Relaxed structures: P63mc CdS(11-20) on R-3m RbLaO2(0001)

1 cell of CdS(11-20) on 4 of RbLaO2(0001), with [0001] along [1-100]; the film is strained by +3.6% and −4.6% in the plane and +0.5% along its normal. The learned potential PET-MAD placed the film on the substrate, for up to three pairs of terminations. DFT then relaxed up to 6 Å on each side of the interface, with the rest of the substrate held and the rest of the film rigid, and the same atoms of each slab alone.

The interface (18 Cd, 12 La, 24 O, 12 Rb and 18 S atoms), relaxed in r2SCAN+rVV10:
84
Lattice="-5.5835 -3.2237 0 3.7224 -6.4473 0 0 0 51.84" pbc="T T F"
Rb -0.196 -6.561 6.578
Rb -2.057 -3.338 6.578
O 1.744 -7.588 8.346
O -0.117 -4.365 8.346
O -1.809 -7.491 8.538
O -3.67 -4.267 8.538
La 1.859 -5.37 9.472
La -0.002 -2.147 9.472
La -0.02 -8.604 9.705
La -1.881 -5.38 9.705
O 0.04 -6.423 10.847
O 1.795 -3.263 10.764
O -1.821 -3.199 10.847
O -0.067 -0.04 10.764
Rb -1.861 -7.522 12.818
Rb -3.722 -4.298 12.818
Rb 0 -4.298 12.818
Rb -1.861 -1.075 12.818
O -1.861 -5.373 14.871
O 1.861 -5.373 14.871
O -3.722 -2.149 14.871
O 0 -2.149 14.871
La 0 -6.447 16.063
La -1.861 -3.224 16.063
La 1.861 -3.224 16.063
La 0 0 16.063
O -1.861 -7.522 17.255
O -3.722 -4.298 17.255
O 0 -4.298 17.255
O -1.861 -1.075 17.255
Rb -1.861 -5.373 19.308
Rb 1.861 -5.373 19.308
Rb -3.722 -2.149 19.308
Rb 0 -2.149 19.308
O -0.047 -6.484 21.291
O -1.904 -3.265 21.289
O -3.65 -6.42 21.387
O -5.509 -3.196 21.384
La 0.015 -4.303 22.421
La -1.845 -1.084 22.418
La -1.865 -7.541 22.667
La -3.726 -4.315 22.675
O 1.796 -5.429 23.584
O -0.07 -2.203 23.594
O -1.737 -5.316 23.787
O -3.591 -2.098 23.77
Rb 0.18 -6.372 25.515
Rb -1.669 -3.157 25.561
S 1.382 -4.705 28.363
S -3.725 -2.197 28.361
Cd -1.925 -7.237 28.988
Cd 1.718 -7.028 29.099
Cd 0.3 -4.024 30.544
Cd -3.69 -3.516 30.525
S -1.891 -5.321 30.591
S -0.316 -1.552 30.63
S -0.008 -8.524 32.638
S 1.552 -4.778 32.637
Cd 2.182 -7.238 32.743
Cd -1.822 -6.741 32.722
S -1.841 -5.276 34.762
Cd 0.37 -4.01 34.76
Cd -3.653 -3.491 34.763
S -0.269 -1.556 34.761
S 0.02 -8.5 36.847
Cd 2.231 -7.233 36.845
Cd -1.792 -6.715 36.847
S 1.592 -4.78 36.845
S -1.841 -5.276 38.931
Cd 0.37 -4.01 38.929
Cd -3.653 -3.491 38.932
S -0.269 -1.556 38.93
S -0.001 -8.531 41.039
Cd 2.187 -7.233 40.958
Cd -1.81 -6.757 40.961
S 1.556 -4.78 41.036
S -1.854 -5.311 43.048
S -0.305 -1.545 43.047
Cd 0.339 -4.01 43.168
Cd -3.666 -3.519 43.177
Cd -1.842 -7.219 44.665
Cd 1.772 -7.03 44.666
S 1.468 -4.687 45.297
S -3.685 -2.204 45.303

The strained slab of P63mc CdS(11-20) alone (18 Cd and 18 S atoms), relaxed in r2SCAN+rVV10:
36
Lattice="-5.5835 -3.2237 0 3.7224 -6.4473 0 0 0 30.24" pbc="T T F"
S 1.506 -4.685 6.668
S -3.651 -2.202 6.663
Cd -1.806 -7.213 7.3
Cd 1.808 -7.031 7.296
Cd 0.38 -4.01 8.795
Cd -3.629 -3.517 8.791
S -1.815 -5.307 8.918
S -0.267 -1.544 8.916
S 0.035 -8.528 10.927
S 1.593 -4.778 10.931
Cd 2.224 -7.233 11.002
Cd -1.774 -6.753 11.005
S -1.808 -5.275 13.035
Cd 0.403 -4.008 13.034
Cd -3.62 -3.489 13.036
S -0.236 -1.555 13.034
S 0.053 -8.498 15.12
Cd 2.264 -7.232 15.118
Cd -1.759 -6.713 15.12
S 1.625 -4.778 15.119
S -1.808 -5.275 17.205
Cd 0.403 -4.008 17.203
Cd -3.62 -3.489 17.205
S -0.236 -1.555 17.203
Cd 2.22 -7.232 19.231
Cd -1.777 -6.755 19.235
S 0.032 -8.529 19.313
S 1.589 -4.778 19.309
S -1.821 -5.309 21.321
S -0.272 -1.543 21.32
Cd 0.372 -4.008 21.441
Cd -3.633 -3.517 21.45
Cd -1.809 -7.217 22.939
Cd 1.805 -7.028 22.939
S 1.501 -4.685 23.57
S -3.652 -2.202 23.577
